Relaxed point defects in SbTaO4 (Pna21)

Each is one defect in a periodic cell, named by the atoms that it adds and removes. Nearby atoms may have rearranged, and its site needn't be the most stable one. Unless it was free, the lattice is the bulk crystal's, which may come from another functional.

N in place of one O atom (NO63Sb16Ta16, charge +3), loosely relaxed in HSE06:
96
Lattice="-11.0877 0 0 -5.5438 9.8622 0 0 0 -11.8978" pbc="T T T"
Sb -11.034 4.715 -11.894
Sb -8.132 7.614 -11.867
Sb -5.405 9.576 -11.875
Sb -10.858 9.603 -11.84
Sb -2.623 2.723 -11.745
Sb -13.634 7.658 -11.673
O -9.274 4.266 -10.853
O -11.935 3.293 -10.8
O -6.404 8.228 -10.767
O -9.117 8.99 -10.798
O -14.69 9.102 -10.763
O -3.488 4.169 -10.749
O -11.908 8.266 -10.738
O -4.911 1.033 -9.816
N -7.235 2.903 -9.755
O -2.17 1.358 -9.658
O -10.443 1.248 -9.555
O -10.683 6.075 -9.592
O -5.049 6.078 -9.507
O -13.413 6.449 -9.499
O -7.89 6.433 -9.505
O -7.584 1.534 -9.332
Ta -3.456 4.978 -8.997
Ta -11.79 2.506 -8.861
Ta -9.195 5.104 -8.92
Ta -6.273 7.314 -8.882
Ta -8.861 9.845 -8.943
Ta -9.143 0.014 -8.823
O -7.714 3.737 -8.787
Ta -11.796 7.506 -8.786
Ta -5.768 2.058 -8.529
O -13.165 3.816 -8.361
O -10.3 8.549 -8.383
O -13.078 8.901 -8.372
O -10.42 3.688 -8.321
O -4.865 3.66 -8.302
O -4.836 8.584 -8.337
O -7.521 8.816 -8.219
O -3.924 1.101 -7.408
O -0.99 1.654 -7.109
O -9.212 5.715 -7.08
O -3.761 5.724 -7.055
O -12.048 6.618 -7.052
O -6.472 6.574 -7.076
O -9.299 0.816 -7.042
O -6.522 1.561 -6.83
Sb -5.565 5.188 -5.962
Sb -0.177 0.278 -5.912
Sb -2.987 2.187 -5.915
Sb -13.991 7.101 -5.899
Sb -8.423 2.157 -5.846
Sb -11.26 5.182 -5.85
Sb -8.448 7.117 -5.837
Sb -5.786 0.048 -5.574
O -1.971 0.759 -4.891
O -4.66 1.522 -4.802
O -10.252 1.646 -4.811
O -13.013 5.714 -4.825
O -7.428 5.757 -4.78
O -4.628 6.549 -4.795
O -10.236 6.574 -4.833
O -7.53 0.714 -4.741
O -3.243 3.501 -3.663
O -8.768 3.458 -3.568
O -6.039 3.792 -3.63
O -11.563 3.87 -3.577
O -8.812 8.439 -3.632
O -6.044 8.718 -3.597
O -11.517 8.853 -3.629
O -14.248 8.344 -3.495
Ta -7.651 4.848 -3.002
Ta -4.794 7.51 -2.983
Ta -10.443 2.448 -2.945
Ta -4.857 2.471 -2.95
Ta -13.189 4.841 -2.918
Ta -10.405 7.383 -2.902
Ta -7.698 9.812 -2.93
Ta -13.17 9.849 -2.769
O -0.734 1.299 -2.466
O -9.027 6.035 -2.457
O -11.886 6.306 -2.464
O -3.504 1.095 -2.365
O -6.268 1.322 -2.376
O -9.073 1.076 -2.339
O -6.127 6.122 -2.305
O -3.635 5.848 -2.161
O -4.589 3.372 -1.247
O -12.864 4.049 -1.17
O -7.341 9.03 -1.155
O -10.106 3.3 -1.141
O -7.285 4.21 -1.087
O -10.089 8.135 -1.12
O -4.628 8.163 -1.137
O -12.863 9.019 -1.07
Sb -5.169 5.189 -0.753
Sb -8.301 2.873 -0.012

N in place of one O atom (NO63Sb16Ta16, charge +2, atomic moments summing to 0.7 μB), loosely relaxed in HSE06:
96
Lattice="-11.0877 0 0 -5.5438 9.8622 0 0 0 -11.8978" pbc="T T T"
Sb -2.645 2.681 -11.751
Sb -5.364 4.768 -11.764
Sb -8.097 7.636 -11.804
Sb -16.461 9.606 -11.808
Sb -10.873 9.565 -11.807
Sb -13.676 7.661 -11.738
O -9.295 4.276 -10.916
O -11.974 3.278 -10.795
O -3.659 4.125 -10.756
O -6.366 8.207 -10.764
O -9.133 9.005 -10.769
O -14.696 9.078 -10.754
O -11.956 8.245 -10.728
N -6.629 3.488 -10.411
O -4.993 1.014 -9.633
O -2.263 1.397 -9.554
O -5.083 5.938 -9.586
O -10.682 6.048 -9.596
O -7.882 6.429 -9.597
O -10.623 1.041 -9.547
O -13.41 6.364 -9.52
O -7.791 1.378 -9.334
O -7.255 3.914 -9.295
Ta -9.188 5.134 -9.049
Ta -9.06 0.086 -8.831
Ta -11.757 2.459 -8.836
Ta -3.446 4.983 -8.816
Ta -6.19 7.333 -8.847
Ta -8.91 9.853 -8.818
Ta -6.064 2.229 -8.749
Ta -11.864 7.484 -8.75
O -10.225 3.533 -8.477
O -13.094 3.841 -8.374
O -10.342 8.516 -8.368
O -4.792 3.549 -8.283
O -4.795 8.458 -8.336
O -7.531 8.726 -8.292
O -13.167 8.752 -8.252
O -9.144 5.635 -7.175
O -3.694 0.813 -7.101
O -11.998 1.692 -7.074
O -3.726 5.759 -7.056
O -6.485 6.492 -7.107
O -12.01 6.576 -7.053
O -9.32 0.772 -7.02
O -6.486 1.649 -6.961
Sb -0.201 0.247 -5.875
Sb -8.458 7.049 -5.938
Sb -8.498 2.187 -5.825
Sb -2.997 2.193 -5.819
Sb -11.302 5.157 -5.804
Sb -5.65 5.159 -5.834
Sb -14.05 7.17 -5.808
Sb -5.757 0.182 -5.687
O -7.431 5.701 -4.859
O -10.215 6.55 -4.87
O -7.495 0.806 -4.775
O -1.921 0.826 -4.82
O -10.234 1.615 -4.807
O -4.682 1.597 -4.764
O -13.025 5.731 -4.82
O -4.684 6.599 -4.82
O -8.76 3.483 -3.655
O -3.245 3.508 -3.588
O -11.541 3.887 -3.633
O -5.982 3.859 -3.601
O -14.326 8.451 -3.599
O -8.803 8.486 -3.598
O -11.558 8.816 -3.638
O -6.008 8.82 -3.586
Ta -10.433 2.481 -2.98
Ta -7.623 4.878 -2.96
Ta -13.215 4.892 -2.904
Ta -10.393 7.418 -2.916
Ta -4.88 7.454 -2.879
Ta -7.649 9.818 -2.893
Ta -4.866 2.496 -2.833
Ta -13.202 9.812 -2.838
O -9.022 6.043 -2.483
O -6.251 1.311 -2.403
O -11.794 1.357 -2.419
O -3.49 6.05 -2.393
O -11.795 6.247 -2.431
O -6.257 6.26 -2.428
O -9.01 1.164 -2.322
O -3.46 1.156 -2.343
O -7.377 4.111 -1.156
O -10.126 3.319 -1.149
O -12.905 4.067 -1.127
O -15.676 8.206 -1.106
O -10.135 8.153 -1.127
O -12.893 9.019 -1.103
O -7.333 9.067 -1.111
O -4.673 3.278 -1.034
Sb -8.41 2.846 -0.083
Sb -11.122 4.72 -0.015

N in place of one O atom (NO63Sb16Ta16, charge +1), loosely relaxed in HSE06:
96
Lattice="-11.0877 0 0 -5.5438 9.8622 0 0 0 -11.8978" pbc="T T T"
Sb -2.653 2.687 -11.756
Sb -8.234 2.796 -11.797
Sb -8.087 7.64 -11.785
Sb -13.672 7.654 -11.757
Sb -16.437 9.614 -11.804
Sb -10.877 9.562 -11.819
Sb -5.351 4.793 -11.64
O -9.274 4.248 -10.906
O -11.959 3.26 -10.795
O -6.353 8.214 -10.766
O -9.129 9.028 -10.775
O -14.687 9.066 -10.756
O -3.623 4.121 -10.723
O -11.94 8.226 -10.747
N -6.659 3.511 -10.491
O -5.011 1.057 -9.643
O -5.086 5.931 -9.589
O -10.642 6.027 -9.551
O -7.898 6.473 -9.612
O -10.629 1.017 -9.545
O -2.28 1.421 -9.549
O -13.401 6.364 -9.527
O -7.814 1.397 -9.376
O -7.26 3.969 -9.256
Ta -9.121 5.096 -9.023
Ta -11.741 2.446 -8.853
Ta -3.382 0.014 -8.824
Ta -9.036 0.072 -8.822
Ta -6.087 2.301 -8.793
Ta -3.418 4.974 -8.789
Ta -6.199 7.333 -8.84
Ta -11.839 7.445 -8.767
O -10.206 3.51 -8.475
O -13.055 3.86 -8.354
O -10.351 8.536 -8.392
O -4.758 3.552 -8.294
O -4.797 8.454 -8.344
O -13.154 8.748 -8.285
O -7.533 8.757 -8.312
O -9.104 5.596 -7.161
O -3.717 0.826 -7.097
O -12.009 1.686 -7.086
O -3.712 5.767 -7.053
O -6.482 6.499 -7.104
O -11.995 6.589 -7.052
O -9.31 0.774 -7.03
O -6.492 1.69 -7.008
Sb -0.208 0.255 -5.875
Sb -8.471 7.03 -5.915
Sb -5.761 0.243 -5.753
Sb -8.543 2.211 -5.8
Sb -3.001 2.198 -5.805
Sb -11.332 5.138 -5.793
Sb -5.678 5.154 -5.809
Sb -14.06 7.184 -5.794
O -10.222 6.517 -4.859
O -7.498 0.821 -4.797
O -1.942 0.811 -4.827
O -10.266 1.638 -4.829
O -4.698 1.622 -4.774
O -13.039 5.738 -4.823
O -7.438 5.689 -4.847
O -4.702 6.601 -4.824
O -8.763 3.475 -3.672
O -11.563 3.889 -3.673
O -3.255 3.498 -3.566
O -5.977 3.868 -3.587
O -14.319 8.428 -3.632
O -8.792 8.459 -3.599
O -11.559 8.791 -3.638
O -6.003 8.827 -3.584
Ta -10.435 2.507 -2.928
Ta -7.633 4.849 -2.903
Ta -13.21 4.88 -2.892
Ta -10.399 7.417 -2.92
Ta -4.886 7.446 -2.878
Ta -13.206 9.804 -2.868
Ta -7.649 9.812 -2.89
Ta -4.873 2.509 -2.788
O -9.031 6.025 -2.467
O -9.055 1.113 -2.414
O -3.486 1.132 -2.359
O -6.27 1.312 -2.418
O -11.824 1.368 -2.439
O -3.491 6.054 -2.423
O -11.794 6.236 -2.428
O -6.276 6.274 -2.449
O -10.191 3.338 -1.188
O -7.391 4.074 -1.151
O -12.943 4.079 -1.122
O -15.666 8.209 -1.114
O -10.136 8.157 -1.134
O -12.902 9.023 -1.118
O -7.333 9.066 -1.114
O -4.681 3.25 -0.989
Sb -11.065 4.692 -0.012

N in place of one O atom (NO63Sb16Ta16, atomic moments summing to 0.7 μB), loosely relaxed in HSE06:
96
Lattice="-11.0877 0 0 -5.5438 9.8622 0 0 0 -11.8978" pbc="T T T"
Sb -8.133 2.727 -11.792
Sb -2.608 2.729 -11.808
Sb -10.928 4.659 -11.825
Sb -5.334 4.728 -11.828
Sb -13.692 7.652 -11.803
Sb -8.149 7.659 -11.811
Sb -16.457 9.601 -11.799
Sb -10.924 9.595 -11.804
O -11.941 3.263 -10.788
O -9.178 4.118 -10.79
O -3.599 4.149 -10.788
O -11.945 8.203 -10.774
O -6.4 8.205 -10.78
O -14.716 9.043 -10.776
O -9.175 9.049 -10.778
N -6.394 3.32 -10.74
O -10.653 1.031 -9.551
O -5.111 1.045 -9.562
O -2.334 1.414 -9.553
O -5.108 5.957 -9.552
O -7.872 6.341 -9.567
O -13.416 6.354 -9.552
O -7.87 1.404 -9.545
O -10.64 5.979 -9.533
Ta -9 0.043 -8.851
Ta -3.456 0.039 -8.85
Ta -11.773 2.421 -8.855
Ta -9.009 4.98 -8.856
Ta -3.453 4.976 -8.853
Ta -6.231 7.35 -8.853
Ta -6.207 2.412 -8.8
Ta -11.777 7.359 -8.843
O -10.369 3.57 -8.38
O -13.146 3.812 -8.379
O -7.591 3.807 -8.404
O -10.386 8.521 -8.368
O -4.837 8.5 -8.375
O -13.158 8.735 -8.357
O -7.616 8.733 -8.371
O -4.809 3.561 -8.332
O -9.285 0.802 -7.068
O -3.745 0.811 -7.074
O -0.969 1.654 -7.074
O -9.264 5.732 -7.075
O -3.727 5.748 -7.076
O -12.053 6.585 -7.066
O -6.508 6.582 -7.075
O -6.537 1.629 -7.023
Sb -0.175 0.26 -5.855
Sb -8.477 2.193 -5.864
Sb -2.949 2.203 -5.858
Sb -14.027 7.141 -5.865
Sb -8.487 7.136 -5.86
Sb -5.719 0.237 -5.817
Sb -11.265 5.185 -5.845
Sb -5.716 5.196 -5.846
O -7.469 0.801 -4.813
O -1.924 0.812 -4.833
O -10.239 1.652 -4.834
O -4.694 1.65 -4.821
O -13.009 5.744 -4.833
O -7.461 5.747 -4.836
O -10.236 6.586 -4.834
O -4.689 6.595 -4.834
O -8.768 3.521 -3.619
O -3.22 3.514 -3.615
O -11.536 3.891 -3.626
O -5.985 3.891 -3.607
O -14.3 8.444 -3.603
O -8.764 8.451 -3.616
O -11.528 8.826 -3.595
O -5.985 8.827 -3.602
Ta -10.406 2.509 -2.915
Ta -4.862 2.506 -2.901
Ta -13.179 4.885 -2.912
Ta -7.636 4.883 -2.905
Ta -10.4 7.437 -2.903
Ta -4.859 7.442 -2.904
Ta -13.183 9.819 -2.895
Ta -7.633 9.821 -2.904
O -9.03 1.124 -2.427
O -3.48 1.128 -2.417
O -11.806 1.356 -2.431
O -6.257 1.356 -2.415
O -9.021 6.062 -2.424
O -3.48 6.051 -2.425
O -11.797 6.279 -2.43
O -6.257 6.289 -2.44
O -10.149 3.293 -1.147
O -4.579 3.285 -1.116
O -12.897 4.115 -1.131
O -7.359 4.13 -1.141
O -15.666 8.208 -1.121
O -10.126 8.207 -1.12
O -12.896 9.048 -1.115
O -7.359 9.053 -1.126

N in place of one O atom (NO63Sb16Ta16, charge -1), loosely relaxed in HSE06:
96
Lattice="-11.0877 0 0 -5.5438 9.8622 0 0 0 -11.8978" pbc="T T T"
Sb -2.621 2.74 -11.823
Sb -10.904 4.657 -11.8
Sb -5.392 4.673 -11.771
Sb -13.683 7.653 -11.809
Sb -8.142 7.653 -11.802
Sb -16.454 9.604 -11.796
Sb -10.908 9.608 -11.781
Sb -8.052 2.701 -11.724
N -6.366 3.249 -10.763
O -11.944 3.257 -10.791
O -9.183 4.116 -10.771
O -3.595 4.144 -10.779
O -11.942 8.213 -10.77
O -6.4 8.208 -10.775
O -14.719 9.032 -10.775
O -9.17 9.035 -10.766
O -10.655 1.023 -9.556
O -7.869 6.332 -9.564
O -13.414 6.354 -9.558
O -5.109 0.986 -9.506
O -7.889 1.402 -9.548
O -2.332 1.399 -9.546
O -10.65 5.97 -9.533
O -5.098 5.971 -9.54
Ta -11.78 2.412 -8.858
Ta -6.213 2.468 -8.933
Ta -3.452 4.974 -8.854
Ta -9.005 0.032 -8.844
Ta -3.463 0.038 -8.831
Ta -8.996 4.952 -8.849
Ta -11.769 7.347 -8.841
Ta -6.239 7.346 -8.845
O -10.379 3.566 -8.378
O -4.807 3.568 -8.353
O -13.143 3.809 -8.378
O -4.842 8.502 -8.364
O -13.158 8.732 -8.359
O -7.617 8.718 -8.354
O -7.624 3.803 -8.314
O -10.368 8.487 -8.344
O -9.282 0.803 -7.072
O -3.734 0.814 -7.06
O -0.964 1.648 -7.078
O -6.555 1.66 -7.05
O -9.291 5.743 -7.073
O -3.724 5.745 -7.074
O -12.06 6.581 -7.065
O -6.512 6.57 -7.073
Sb -5.729 0.28 -5.88
Sb -8.456 2.213 -5.895
Sb -14.03 7.143 -5.865
Sb -8.491 7.132 -5.863
Sb -0.166 0.269 -5.848
Sb -2.948 2.218 -5.841
Sb -11.26 5.185 -5.847
Sb -5.724 5.185 -5.839
O -7.464 0.822 -4.821
O -1.922 0.819 -4.83
O -10.237 1.66 -4.843
O -4.694 1.667 -4.836
O -7.466 5.741 -4.841
O -13.008 5.753 -4.836
O -10.236 6.585 -4.829
O -4.694 6.595 -4.839
O -8.776 3.531 -3.627
O -3.219 3.52 -3.638
O -11.55 3.888 -3.648
O -5.989 3.896 -3.618
O -14.303 8.458 -3.613
O -8.761 8.453 -3.607
O -11.534 8.817 -3.58
O -5.983 8.83 -3.605
Ta -10.399 2.522 -2.91
Ta -4.858 2.521 -2.897
Ta -13.169 4.884 -2.914
Ta -7.639 4.877 -2.889
Ta -10.397 7.444 -2.897
Ta -4.855 7.441 -2.905
Ta -13.176 9.829 -2.904
Ta -7.624 9.825 -2.901
O -6.259 6.294 -2.456
O -9.029 1.13 -2.441
O -3.477 1.131 -2.432
O -11.802 1.355 -2.433
O -6.253 1.363 -2.419
O -9.017 6.067 -2.417
O -3.47 6.065 -2.448
O -11.789 6.272 -2.431
O -10.195 3.315 -1.174
O -7.376 4.114 -1.152
O -4.55 3.304 -1.147
O -12.918 4.122 -1.138
O -15.667 8.21 -1.122
O -10.129 8.212 -1.112
O -12.903 9.064 -1.115
O -7.36 9.053 -1.121
